Relaxed structures from a DFT study of P on S's site in free-standing monolayer 1T-PtS2

They can include metastable forms and reference structures, such as a clean host or a free molecule. Learned potentials proposed many of the starting structures, and made any amorphous part.

A slab (PPt25S49, charge +2, net moment 1 μB), relaxed in r2SCAN+rVV10:
75
Lattice="17.6178 0 0 -8.8089 15.2574 0 0 0 18" pbc="T T F"
S 8.806 1.007 7.744
S 3.575 4.102 7.725
S 7.056 4.062 7.726
S 10.56 4.062 7.724
S 14.051 4.103 7.719
S 5.284 7.125 7.736
S 8.809 7.118 7.719
S 12.336 7.124 7.743
S 7.039 10.166 7.731
S 10.579 10.169 7.74
S 8.815 13.172 7.71
S 1.779 1.016 7.793
S 5.279 1.01 7.767
S 12.34 1.013 7.762
S 15.85 1.017 7.787
S 0.004 4.091 7.8
S -1.749 7.125 7.786
S 1.75 7.121 7.779
S -3.511 10.173 7.773
S 0 10.167 7.774
S 3.512 10.17 7.759
S -5.275 13.229 7.781
S -1.759 13.22 7.769
S 1.756 13.218 7.769
S 5.282 13.23 7.769
Pt 7.048 0 9.005
Pt 10.57 0 8.996
Pt 8.808 3.047 8.984
Pt 5.303 3.062 8.989
Pt 12.316 3.065 8.981
Pt 0.002 6.121 9.05
Pt 3.538 6.11 9.003
Pt 7.051 6.098 8.971
Pt 10.562 6.094 8.974
Pt 14.083 6.108 9.008
Pt 8.804 9.148 8.974
Pt -5.285 9.152 9.012
Pt -1.756 9.16 9.033
Pt 1.761 9.156 9.024
Pt 5.284 9.152 8.997
Pt -3.511 12.205 9.023
Pt -0.003 12.2 9.011
Pt 3.518 12.205 9.005
Pt 7.052 12.188 8.985
Pt 10.57 12.191 8.999
Pt -5.27 15.252 9.038
Pt 5.276 15.253 9.026
Pt 1.803 3.08 9.07
Pt 15.819 3.083 9.064
Pt 8.814 15.208 9.058
P -0.003 2.028 9.902
S 7.051 2.042 10.237
S 10.568 2.041 10.234
S 5.303 5.092 10.24
S 8.806 5.083 10.224
S 12.312 5.092 10.241
S -3.53 8.13 10.248
S 3.533 8.133 10.243
S 7.052 8.128 10.221
S 10.556 8.125 10.215
S -5.292 11.187 10.243
S 5.292 11.186 10.236
S 8.808 11.165 10.237
S 3.565 2.045 10.279
S 14.054 2.047 10.27
S -1.788 5.113 10.29
S 1.79 5.115 10.289
S 0.004 8.145 10.286
S -1.762 11.188 10.277
S 1.767 11.188 10.264
S -7.037 14.201 10.281
S -3.512 14.242 10.269
S 0.002 14.246 10.251
S 3.518 14.241 10.255
S 7.04 14.2 10.271

A slab (PPt25S49, charge +1), relaxed in r2SCAN+rVV10:
75
Lattice="17.6178 0 0 -8.8089 15.2574 0 0 0 18" pbc="T T F"
S 3.574 4.098 7.717
S 7.051 4.057 7.727
S 10.569 4.057 7.726
S 14.046 4.099 7.717
S 5.277 7.129 7.729
S 8.81 7.12 7.701
S 12.344 7.13 7.731
S 7.036 10.174 7.728
S 10.585 10.175 7.73
S 8.811 13.165 7.715
S 1.781 1.008 7.796
S 5.289 1 7.783
S 8.81 0.996 7.776
S 12.332 1 7.781
S 15.841 1.008 7.794
S 0.001 4.088 7.799
S -1.746 7.129 7.79
S 1.748 7.129 7.789
S -3.504 10.181 7.783
S 0.001 10.179 7.81
S 3.506 10.18 7.781
S -5.268 13.229 7.785
S -1.753 13.217 7.807
S 1.755 13.217 7.806
S 5.271 13.229 7.782
Pt 5.304 3.056 8.995
Pt 8.81 3.05 8.988
Pt 12.316 3.056 8.994
Pt 3.538 6.115 8.998
Pt 7.053 6.105 8.955
Pt 10.568 6.105 8.956
Pt 14.083 6.115 9
Pt 8.81 9.149 8.956
Pt -5.283 9.154 8.993
Pt -1.761 9.158 9.044
Pt 1.763 9.158 9.043
Pt 5.286 9.154 8.991
Pt -3.518 12.203 9.042
Pt 3.521 12.203 9.039
Pt 7.044 12.189 8.995
Pt 10.577 12.189 8.997
Pt -5.269 15.249 9.046
Pt 5.272 15.249 9.043
Pt -1.756 15.255 9.038
Pt 1.759 15.255 9.037
Pt 1.807 3.076 9.061
Pt 15.813 3.076 9.06
Pt 0.001 6.118 9.052
Pt 0.001 12.205 9.06
Pt 8.811 15.208 9.057
P 0.001 2.034 9.899
S 5.309 5.097 10.225
S 8.81 5.097 10.205
S 12.311 5.097 10.225
S 7.06 8.13 10.207
S 10.56 8.13 10.208
S 8.81 11.165 10.225
S 3.566 2.049 10.279
S 14.055 2.048 10.278
S 7.053 2.052 10.252
S 10.568 2.051 10.251
S -1.794 5.11 10.283
S 1.797 5.11 10.283
S -3.54 8.131 10.258
S 0.001 8.138 10.295
S 3.543 8.131 10.257
S -5.298 11.177 10.257
S -1.768 11.185 10.299
S 1.771 11.185 10.298
S 5.301 11.177 10.254
S -7.04 14.199 10.279
S -3.52 14.24 10.29
S 0.002 14.25 10.295
S 3.523 14.24 10.287
S 7.042 14.198 10.277

A slab (PPt25S49, net moment 1 μB), relaxed in r2SCAN+rVV10:
75
Lattice="17.6178 0 0 -8.8089 15.2574 0 0 0 18" pbc="T T F"
S 3.587 4.107 7.727
S 14.031 4.106 7.728
S 8.809 13.152 7.729
S 1.761 1.019 7.801
S 5.286 1.016 7.779
S 8.809 1.017 7.777
S 12.332 1.016 7.781
S 15.856 1.019 7.802
S -0.001 4.07 7.801
S 7.056 4.07 7.767
S 10.562 4.07 7.767
S -1.76 7.124 7.779
S 1.76 7.124 7.779
S 5.289 7.13 7.767
S 8.809 7.122 7.761
S 12.328 7.13 7.767
S -3.522 10.174 7.776
S 0 10.175 7.776
S 3.522 10.175 7.777
S 7.042 10.167 7.768
S 10.575 10.166 7.767
S -5.283 13.225 7.78
S -1.761 13.224 7.776
S 1.761 13.224 7.777
S 5.283 13.226 7.781
Pt 7.049 0.001 9.023
Pt 10.569 0.001 9.024
Pt 14.088 -0.002 9.034
Pt 1.782 3.065 9.047
Pt 5.297 3.057 9.015
Pt 8.809 3.053 9.019
Pt 12.32 3.057 9.016
Pt 15.835 3.065 9.048
Pt 0 6.112 9.032
Pt 3.532 6.113 9.015
Pt 7.05 6.107 9.009
Pt 10.567 6.107 9.009
Pt 14.085 6.113 9.015
Pt -5.285 9.156 9.018
Pt -1.762 9.158 9.022
Pt 1.762 9.158 9.023
Pt 5.285 9.156 9.019
Pt 8.809 9.153 9.009
Pt -3.522 12.207 9.023
Pt 0 12.208 9.023
Pt 3.522 12.207 9.024
Pt 7.044 12.196 9.017
Pt 10.574 12.196 9.016
Pt 8.809 15.236 9.048
Pt -5.28 15.256 9.033
P 0 2.036 10.088
S 3.547 2.043 10.271
S 7.049 2.034 10.269
S 10.568 2.034 10.27
S 14.071 2.044 10.272
S -1.779 5.105 10.271
S 1.779 5.104 10.271
S 5.293 5.092 10.256
S 8.809 5.09 10.258
S 12.325 5.092 10.257
S -3.523 8.142 10.269
S 0 8.144 10.27
S 3.523 8.142 10.27
S 7.049 8.138 10.258
S 10.569 8.138 10.258
S -5.282 11.189 10.27
S -1.761 11.191 10.268
S 1.761 11.191 10.269
S 5.282 11.189 10.271
S 8.809 11.181 10.258
S -7.042 14.219 10.272
S -3.519 14.239 10.27
S 0 14.241 10.269
S 3.519 14.24 10.272
S 7.042 14.219 10.273

A slab (PPt25S49, charge -1), relaxed in r2SCAN+rVV10:
75
Lattice="17.6178 0 0 -8.8089 15.2574 0 0 0 18" pbc="T T F"
S 3.619 4.126 7.713
S 13.994 4.127 7.711
S 8.807 13.112 7.713
S 1.746 1.027 7.789
S 5.287 1.025 7.776
S 8.807 1.027 7.782
S 12.327 1.025 7.774
S 15.868 1.026 7.788
S -0.002 4.053 7.788
S 7.061 4.076 7.791
S 10.552 4.076 7.79
S -1.771 7.121 7.775
S 1.767 7.121 7.776
S 5.296 7.133 7.791
S 8.807 7.122 7.796
S 12.318 7.133 7.791
S -3.533 10.169 7.783
S -0.002 10.171 7.766
S 3.529 10.169 7.783
S 7.041 10.157 7.791
S 10.572 10.157 7.792
S -5.291 13.218 7.776
S -1.766 13.225 7.766
S 1.761 13.225 7.766
S 5.287 13.218 7.775
Pt -0.002 0.01 9.018
Pt 3.519 0.003 9.015
Pt 7.044 0.001 9.019
Pt 10.57 0.001 9.018
Pt 14.095 0.003 9.013
Pt -1.757 3.048 9.017
Pt 1.752 3.049 9.019
Pt 5.29 3.056 9.023
Pt 8.807 3.052 9.04
Pt 12.324 3.056 9.022
Pt -0.002 6.1 9.014
Pt 3.527 6.109 9.023
Pt 7.047 6.106 9.039
Pt 10.567 6.106 9.038
Pt 14.086 6.109 9.022
Pt -5.287 9.156 9.041
Pt -1.763 9.155 9.019
Pt 1.759 9.155 9.02
Pt 5.282 9.156 9.041
Pt 8.807 9.154 9.039
Pt -3.526 12.208 9.02
Pt -0.002 12.207 9.012
Pt 3.521 12.208 9.019
Pt 7.044 12.2 9.023
Pt 10.569 12.2 9.024
S 3.522 2.041 10.25
S 14.092 2.041 10.248
S -1.769 5.084 10.249
S 1.764 5.084 10.25
S 7.05 14.24 10.249
P -0.002 2.036 10.253
S 7.044 2.021 10.284
S 10.57 2.021 10.283
S 5.281 5.086 10.271
S 8.807 5.084 10.288
S 12.333 5.085 10.27
S -3.512 8.145 10.284
S -0.002 8.139 10.26
S 3.508 8.145 10.285
S 7.042 8.141 10.289
S 10.572 8.14 10.288
S -5.275 11.199 10.285
S -1.759 11.193 10.262
S 1.755 11.193 10.262
S 5.271 11.199 10.284
S 8.806 11.194 10.271
S -7.054 14.239 10.25
S -3.525 14.241 10.26
S -0.002 14.236 10.261
S 3.521 14.242 10.259

A slab (PPt25S49, charge -1), relaxed in HSE06:
75
Lattice="17.6268 0 0 -8.8134 15.2653 0 0 0 18" pbc="T T F"
S 3.628 4.13 7.731
S 14 4.13 7.73
S 8.814 13.115 7.733
S 1.748 1.026 7.805
S 5.293 1.025 7.793
S 8.813 1.027 7.801
S 12.334 1.025 7.792
S 15.879 1.026 7.804
S 0 4.054 7.804
S 7.068 4.078 7.812
S 10.559 4.078 7.812
S -1.772 7.124 7.793
S 1.772 7.124 7.793
S 5.302 7.135 7.812
S 8.814 7.124 7.818
S 12.325 7.135 7.812
S -3.534 10.172 7.802
S 0 10.175 7.783
S 3.533 10.172 7.802
S 7.048 10.159 7.812
S 10.579 10.16 7.813
S -5.292 13.222 7.794
S -1.764 13.231 7.783
S 1.764 13.231 7.783
S 5.292 13.222 7.792
Pt 0 0.005 9.008
Pt 3.522 0.002 9.01
Pt 7.05 0 9.017
Pt 10.577 0 9.016
Pt 14.105 0.002 9.009
Pt -1.759 3.051 9.006
Pt 1.759 3.051 9.006
Pt 5.296 3.057 9.021
Pt 8.813 3.052 9.041
Pt 12.331 3.057 9.02
Pt 0 6.101 9.009
Pt 3.533 6.111 9.021
Pt 7.053 6.107 9.04
Pt 10.574 6.107 9.04
Pt 14.094 6.111 9.021
Pt -5.287 9.16 9.042
Pt -1.762 9.158 9.017
Pt 1.762 9.158 9.017
Pt 5.287 9.16 9.041
Pt 8.813 9.157 9.041
Pt -3.526 12.213 9.017
Pt 0 12.212 9.008
Pt 3.525 12.213 9.017
Pt 7.05 12.204 9.021
Pt 10.577 12.204 9.022
P 0 2.037 10.224
S 3.525 2.04 10.225
S 14.102 2.04 10.224
S -1.766 5.085 10.224
S 1.766 5.086 10.224
S 5.285 5.086 10.25
S 12.342 5.086 10.249
S 0 8.14 10.236
S -1.757 11.198 10.238
S 1.757 11.198 10.238
S -7.055 14.246 10.226
S -3.526 14.248 10.236
S 0 14.241 10.238
S 3.526 14.248 10.235
S 7.054 14.246 10.225
S 7.051 2.019 10.263
S 10.576 2.019 10.262
S 8.814 5.084 10.269
S -3.511 8.149 10.263
S 3.511 8.15 10.263
S 7.047 8.143 10.27
S 10.58 8.143 10.27
S -5.274 11.203 10.264
S 5.274 11.203 10.263
S 8.813 11.199 10.25

A slab (PPt25S49, charge -2, net moment 1 μB), relaxed in r2SCAN+rVV10:
75
Lattice="17.6178 0 0 -8.8089 15.2574 0 0 0 18" pbc="T T F"
S 3.618 4.126 7.699
S 13.996 4.126 7.706
S 8.807 13.113 7.71
S 1.732 13.22 7.73
S 1.746 1.024 7.781
S 5.29 1.02 7.763
S 8.806 1.025 7.775
S 12.327 1.018 7.779
S 15.869 1.025 7.784
S 7.064 4.046 7.762
S -0.002 4.054 7.778
S 10.554 4.077 7.785
S -1.766 7.124 7.762
S 1.767 7.125 7.764
S 8.802 7.117 7.804
S 12.317 7.134 7.784
S 5.278 7.15 7.768
S -3.534 10.168 7.778
S -0.001 10.169 7.755
S 3.532 10.162 7.777
S 7.043 10.157 7.79
S 10.573 10.156 7.788
S -5.286 13.222 7.763
S -1.764 13.228 7.756
S 5.282 13.219 7.784
Pt -0.001 0.009 9.015
Pt 3.518 0.001 9.007
Pt 7.047 0 9.011
Pt 14.098 0.004 9.017
Pt -1.756 3.049 9.012
Pt 1.753 3.049 9.007
Pt 5.291 3.057 9.008
Pt 8.804 3.062 9.032
Pt 12.322 3.054 9.017
Pt -3.529 6.11 9.015
Pt -0.003 6.101 9.005
Pt 3.531 6.109 9.01
Pt 7.047 6.099 9.032
Pt 10.568 6.105 9.036
Pt -5.287 9.156 9.038
Pt -1.763 9.154 9.012
Pt 1.76 9.157 9.012
Pt 5.288 9.151 9.036
Pt 8.808 9.153 9.039
Pt -7.044 12.201 9.02
Pt -3.529 12.207 9.014
Pt -0.002 12.206 9.002
Pt 3.514 12.222 9.017
Pt 7.042 12.198 9.022
Pt 1.769 15.243 9.015
P 0 2.037 10.245
S 3.522 2.043 10.24
S 14.093 2.048 10.248
S -1.769 5.082 10.246
S 1.765 5.084 10.239
S 1.754 11.197 10.25
S -7.055 14.239 10.25
S 7.044 2.026 10.27
S 10.565 2.037 10.284
S 5.286 5.087 10.251
S 8.834 5.073 10.301
S 12.333 5.081 10.267
S -3.514 8.142 10.28
S -0.003 8.137 10.252
S 3.511 8.142 10.273
S 10.576 8.142 10.29
S 7.043 8.168 10.301
S -5.28 11.194 10.286
S -1.756 11.193 10.259
S 5.292 11.178 10.294
S 8.802 11.191 10.272
S -3.526 14.24 10.252
S 0.002 14.232 10.251
S 7.055 14.237 10.251
S 3.531 14.251 10.275

A slab (PPt25S49, charge +1), relaxed in HSE06:
75
Lattice="17.6268 0 0 -8.8134 15.2653 0 0 0 18" pbc="T T F"
S 3.58 4.102 7.742
S 14.047 4.102 7.742
S 8.813 7.124 7.741
S 8.813 13.167 7.742
S 1.778 1.009 7.805
S 5.289 1.006 7.8
S 8.813 1.004 7.795
S 12.338 1.006 7.8
S 15.849 1.009 7.806
S 0 4.089 7.805
S 7.058 4.064 7.76
S 10.569 4.064 7.76
S -1.753 7.131 7.8
S 1.753 7.131 7.8
S 5.286 7.133 7.76
S 12.341 7.133 7.76
S -3.513 10.184 7.795
S 0 10.183 7.809
S 3.513 10.184 7.795
S 7.041 10.174 7.761
S 10.585 10.174 7.761
S -5.277 13.235 7.8
S -1.758 13.227 7.809
S 1.758 13.227 7.809
S 5.277 13.235 7.8
Pt 1.815 3.083 9.039
Pt 5.31 3.059 9
Pt 8.813 3.053 8.998
Pt 12.316 3.059 9
Pt 15.811 3.084 9.04
Pt 0 6.121 9.04
Pt 3.542 6.122 9
Pt 7.057 6.11 8.974
Pt 10.57 6.11 8.974
Pt 14.085 6.122 9
Pt -5.288 9.159 8.998
Pt -1.763 9.164 9.029
Pt 1.763 9.164 9.029
Pt 5.288 9.159 8.998
Pt 8.813 9.153 8.974
Pt -3.521 12.21 9.029
Pt 0 12.212 9.038
Pt 3.521 12.21 9.029
Pt 7.045 12.19 9
Pt 10.582 12.19 9
Pt 8.814 15.205 9.039
Pt -5.275 15.258 9.04
Pt -1.759 15.263 9.029
Pt 1.759 15.263 9.029
Pt 5.275 15.258 9.04
P 0 2.036 9.822
S 7.056 2.045 10.237
S 10.571 2.045 10.237
S 5.308 5.1 10.215
S 8.813 5.097 10.204
S 12.319 5.1 10.215
S -3.536 8.141 10.237
S 3.536 8.141 10.237
S 7.058 8.137 10.204
S 10.568 8.137 10.204
S -5.294 11.185 10.237
S 5.294 11.185 10.237
S 8.813 11.172 10.215
S 3.563 2.053 10.253
S 14.064 2.053 10.253
S -1.797 5.112 10.253
S 1.797 5.112 10.253
S 0 8.143 10.258
S -1.767 11.192 10.259
S 1.767 11.192 10.259
S -7.047 14.207 10.253
S -3.524 14.247 10.258
S 3.524 14.247 10.258
S 7.048 14.207 10.253
S 0 14.252 10.259

A slab (PPt25S49, net moment 1 μB), relaxed in HSE06:
75
Lattice="17.6268 0 0 -8.8134 15.2653 0 0 0 18" pbc="T T F"
S 3.591 4.109 7.75
S 1.763 1.017 7.817
S 5.29 1.016 7.8
S 8.814 1.016 7.798
S 12.337 1.016 7.8
S 15.864 1.018 7.818
S 0 4.071 7.818
S 7.06 4.071 7.786
S 10.567 4.07 7.787
S 14.036 4.108 7.75
S -1.762 7.126 7.8
S 1.761 7.126 7.8
S 5.292 7.132 7.787
S 8.813 7.124 7.779
S 12.334 7.132 7.786
S -3.523 10.178 7.798
S 0 10.178 7.796
S 3.523 10.178 7.798
S 7.046 10.169 7.787
S 10.581 10.169 7.786
S -5.285 13.23 7.8
S -1.762 13.229 7.796
S 1.762 13.23 7.796
S 5.285 13.23 7.801
S 8.813 13.155 7.75
Pt 7.053 -0.001 9.023
Pt 10.574 -0.001 9.023
Pt 1.79 3.069 9.033
Pt 5.302 3.058 9.015
Pt 8.813 3.053 9.018
Pt 12.324 3.058 9.015
Pt 15.837 3.069 9.034
Pt 0 6.113 9.032
Pt 3.536 6.117 9.015
Pt 7.054 6.109 9.007
Pt 10.572 6.109 9.007
Pt 14.09 6.117 9.015
Pt -5.288 9.16 9.018
Pt -1.762 9.162 9.023
Pt 1.762 9.162 9.023
Pt 5.288 9.16 9.018
Pt 8.813 9.155 9.007
Pt -3.523 12.212 9.023
Pt 0 12.212 9.022
Pt 3.523 12.212 9.023
Pt 7.047 12.198 9.015
Pt 10.58 12.198 9.015
Pt 8.813 15.234 9.034
Pt -5.282 15.262 9.031
Pt 5.282 15.262 9.032
P 0 2.035 10.05
S 3.548 2.044 10.247
S 14.078 2.044 10.248
S -1.782 5.104 10.248
S 1.782 5.104 10.247
S 5.297 5.094 10.235
S 8.813 5.091 10.236
S 12.33 5.094 10.235
S 0 8.146 10.249
S 7.053 8.14 10.236
S 10.574 8.14 10.236
S -1.761 11.195 10.248
S 1.761 11.195 10.248
S 8.813 11.184 10.235
S -7.047 14.224 10.247
S -3.522 14.246 10.249
S 0 14.246 10.248
S 3.522 14.246 10.25
S 7.047 14.224 10.248
S 7.055 2.033 10.25
S 10.572 2.033 10.25
S -3.525 8.147 10.25
S 3.525 8.147 10.25
S -5.283 11.193 10.25
S 5.283 11.193 10.25

A slab (PPt25S49, charge +1), relaxed in rev-vdW-DF2:
75
Lattice="17.756 0 0 -8.878 15.3771 0 0 0 18" pbc="T T F"
S 3.602 4.131 7.718
S 7.106 4.093 7.733
S 10.65 4.094 7.733
S 14.154 4.132 7.718
S 5.321 7.184 7.736
S 8.878 7.177 7.716
S 12.435 7.184 7.737
S 7.093 10.252 7.735
S 10.663 10.252 7.736
S 8.879 13.267 7.716
S 1.792 1.017 7.796
S 5.326 1.012 7.777
S 8.878 1.01 7.768
S 12.43 1.013 7.775
S 15.966 1.018 7.794
S 0 4.119 7.799
S -1.764 7.181 7.784
S 1.763 7.181 7.783
S -3.538 10.258 7.774
S 0 10.255 7.793
S 3.538 10.258 7.772
S -5.316 13.333 7.779
S -1.771 13.323 7.79
S 1.77 13.323 7.788
S 5.316 13.333 7.777
Pt 5.343 3.08 8.997
Pt 8.878 3.075 8.99
Pt 12.413 3.08 8.996
Pt 0 6.166 9.047
Pt 3.563 6.162 9
Pt 7.106 6.153 8.967
Pt 10.65 6.153 8.967
Pt 14.193 6.162 9.001
Pt -5.326 9.227 8.996
Pt -1.776 9.23 9.032
Pt 1.776 9.23 9.031
Pt 5.326 9.227 8.994
Pt 8.878 9.222 8.968
Pt -3.548 12.299 9.029
Pt 0 12.301 9.039
Pt 3.548 12.299 9.027
Pt 7.098 12.286 8.996
Pt 10.658 12.286 8.998
Pt -5.313 15.369 9.042
Pt -1.772 15.376 9.026
Pt 1.772 15.376 9.024
Pt 5.313 15.37 9.039
Pt 1.818 3.099 9.062
Pt 15.938 3.099 9.062
Pt 8.879 15.33 9.059
P 0 2.051 9.923
S 7.106 2.063 10.249
S 10.65 2.063 10.248
S 5.346 5.136 10.232
S 8.878 5.134 10.217
S 12.41 5.135 10.232
S 7.111 8.196 10.218
S 10.645 8.196 10.219
S 8.877 11.257 10.232
S 3.592 2.062 10.279
S 14.164 2.062 10.277
S -1.807 5.152 10.283
S 1.807 5.152 10.282
S -3.564 8.197 10.255
S 0 8.206 10.284
S 3.565 8.197 10.254
S -5.337 11.268 10.253
S -1.78 11.275 10.281
S 1.781 11.275 10.28
S 5.337 11.269 10.251
S -7.094 14.312 10.278
S 7.093 14.312 10.277
S -3.546 14.35 10.279
S 0.001 14.359 10.277
S 3.547 14.35 10.276

A slab (PPt25S49, net moment 1 μB), relaxed in rev-vdW-DF2:
75
Lattice="17.756 0 0 -8.878 15.3771 0 0 0 18" pbc="T T F"
S 3.617 4.139 7.726
S 14.139 4.138 7.727
S 8.878 13.251 7.728
S 1.773 1.026 7.806
S 5.327 1.022 7.781
S 8.878 1.023 7.779
S 12.429 1.022 7.783
S 15.982 1.026 7.807
S 0 4.098 7.806
S 7.111 4.1 7.767
S 10.645 4.1 7.767
S -1.774 7.178 7.781
S 1.774 7.178 7.781
S 5.331 7.184 7.767
S 8.878 7.176 7.761
S 12.425 7.184 7.767
S 7.098 10.245 7.768
S 10.658 10.245 7.767
S -3.549 10.253 7.778
S 0 10.253 7.778
S 3.55 10.253 7.779
S -5.325 13.328 7.781
S -1.774 13.326 7.779
S 1.775 13.326 7.779
S 5.324 13.328 7.783
Pt 7.104 -0.001 9.025
Pt 10.652 -0.001 9.026
Pt 5.338 3.079 9.015
Pt 8.878 3.075 9.019
Pt 12.417 3.079 9.016
Pt 0 6.157 9.034
Pt 3.56 6.159 9.015
Pt 7.106 6.153 9.008
Pt 10.65 6.153 9.008
Pt 14.196 6.159 9.015
Pt -5.327 9.226 9.019
Pt -1.775 9.228 9.024
Pt 1.775 9.228 9.025
Pt 5.327 9.226 9.02
Pt 8.878 9.223 9.009
Pt -3.55 12.301 9.025
Pt 0 12.302 9.025
Pt 3.55 12.301 9.026
Pt 7.1 12.29 9.017
Pt 10.656 12.29 9.016
Pt -5.321 15.374 9.035
Pt 5.321 15.374 9.036
Pt 1.795 3.087 9.05
Pt 15.961 3.087 9.051
Pt 8.878 15.355 9.051
P 0 2.051 10.106
S 7.105 2.049 10.27
S 10.651 2.049 10.271
S 3.575 2.058 10.272
S 14.181 2.058 10.273
S -1.794 5.143 10.272
S 1.794 5.143 10.271
S 5.335 5.13 10.256
S 8.878 5.128 10.257
S 12.421 5.131 10.256
S -3.551 8.204 10.269
S 0 8.206 10.271
S 3.551 8.204 10.27
S 7.105 8.2 10.258
S 10.652 8.2 10.257
S -5.324 11.275 10.27
S -1.775 11.277 10.27
S 1.775 11.277 10.271
S 5.324 11.275 10.271
S 8.878 11.267 10.257
S -7.097 14.328 10.273
S -3.547 14.349 10.272
S 3.547 14.35 10.273
S 7.098 14.328 10.274
S 0 14.351 10.271

A slab (PPt25S49, charge -1), relaxed in rev-vdW-DF2:
75
Lattice="17.756 0 0 -8.878 15.3771 0 0 0 18" pbc="T T F"
S 3.649 4.157 7.713
S 14.107 4.157 7.712
S 8.878 13.215 7.714
S 1.761 1.034 7.787
S 5.331 1.032 7.776
S 8.878 1.033 7.782
S 12.425 1.032 7.774
S 15.996 1.033 7.787
S 0 4.083 7.787
S 7.118 4.106 7.791
S 10.638 4.106 7.79
S -1.783 7.176 7.775
S 1.784 7.176 7.776
S 5.339 7.187 7.791
S 8.878 7.177 7.796
S 12.416 7.187 7.791
S -3.558 10.247 7.783
S 0 10.249 7.766
S 3.558 10.247 7.783
S 7.099 10.235 7.791
S 10.657 10.235 7.792
S -5.331 13.32 7.776
S -1.777 13.328 7.766
S 1.777 13.327 7.766
S 5.331 13.32 7.775
Pt 0 0.007 9.015
Pt 3.548 0.002 9.013
Pt 7.102 -0.001 9.019
Pt 10.655 -0.001 9.018
Pt 14.208 0.002 9.012
Pt -1.769 3.072 9.014
Pt 1.77 3.072 9.015
Pt 5.334 3.078 9.023
Pt 8.878 3.075 9.04
Pt 12.422 3.078 9.022
Pt 0 6.147 9.013
Pt 3.557 6.156 9.023
Pt 7.104 6.152 9.039
Pt 10.652 6.152 9.039
Pt 14.199 6.155 9.022
Pt -5.326 9.227 9.041
Pt -1.775 9.225 9.019
Pt 1.775 9.225 9.019
Pt 5.326 9.227 9.041
Pt 8.878 9.224 9.039
Pt -3.551 12.303 9.019
Pt 0 12.301 9.011
Pt 3.551 12.303 9.019
Pt 7.101 12.294 9.023
Pt 10.655 12.294 9.024
S 3.551 2.056 10.248
S 14.205 2.056 10.246
S -1.781 5.122 10.247
S 1.78 5.122 10.248
S -7.108 14.35 10.248
S 7.108 14.35 10.247
S 7.102 2.035 10.284
S 10.655 2.035 10.283
P 0 2.05 10.253
S 5.324 5.124 10.27
S 8.878 5.122 10.288
S 12.432 5.124 10.269
S -3.538 8.207 10.284
S 0 8.2 10.259
S 3.538 8.208 10.284
S 7.099 8.203 10.288
S 10.657 8.203 10.288
S -5.314 11.285 10.284
S -1.771 11.279 10.261
S 1.771 11.279 10.261
S 5.314 11.285 10.284
S 8.878 11.281 10.27
S 0 14.346 10.26
S -3.551 14.352 10.259
S 3.551 14.352 10.258
